Relaxed crystal structures

K3AgCl4 (R3m), relaxed in r2SCAN+rVV10:
{"group": "R3m", "cell": {"a": 8.769, "c": 10.53}, "sites": [["K", "9b", 0.1653, 0.8347, 0], ["Ag", "3a", 0, 0, 0.5908], ["Cl", "3a", 0, 0, 0.17], ["Cl", "9b", 0.1593, 0.8407, 0.5093]]}

KICl2 (Pnnm), relaxed in r2SCAN+rVV10:
{"group": "Pnnm", "cell": {"a": 8.08, "b": 7.358, "c": 4.671}, "sites": [["K", "2a", 0, 0, 0], ["I", "2c", 0, 0.5, 0], ["Cl", "4g", 0.2794, 0.3351, 0]]}

KICl2 (Pa-3), relaxed in r2SCAN+rVV10:
{"group": "Pa-3", "cell": {"a": 7.998}, "sites": [["K", "4a", 0, 0, 0], ["I", "4b", 0.5, 0.5, 0.5], ["Cl", "8c", 0.3152, 0.3152, 0.3152]]}

KBrCl2 (Pa-3), relaxed in r2SCAN+rVV10:
{"group": "Pa-3", "cell": {"a": 7.759}, "sites": [["K", "4a", 0, 0, 0], ["Br", "4b", 0.5, 0.5, 0.5], ["Cl", "8c", 0.3206, 0.3206, 0.3206]]}

KBrCl2 (Pbca), relaxed in r2SCAN+rVV10:
{"group": "Pbca", "cell": {"a": 7.424, "b": 7.358, "c": 8.508}, "sites": [["K", "4a", 0, 0, 0], ["Br", "4b", 0.5, 0.5, 0.5], ["Cl", "8c", 0.3299, 0.3293, 0.3091]]}

KICl2 (Pbca), relaxed in r2SCAN+rVV10:
{"group": "Pbca", "cell": {"a": 7.551, "b": 7.487, "c": 8.942}, "sites": [["K", "4a", 0, 0, 0], ["I", "4b", 0.5, 0.5, 0.5], ["Cl", "8c", 0.3279, 0.3276, 0.3007]]}
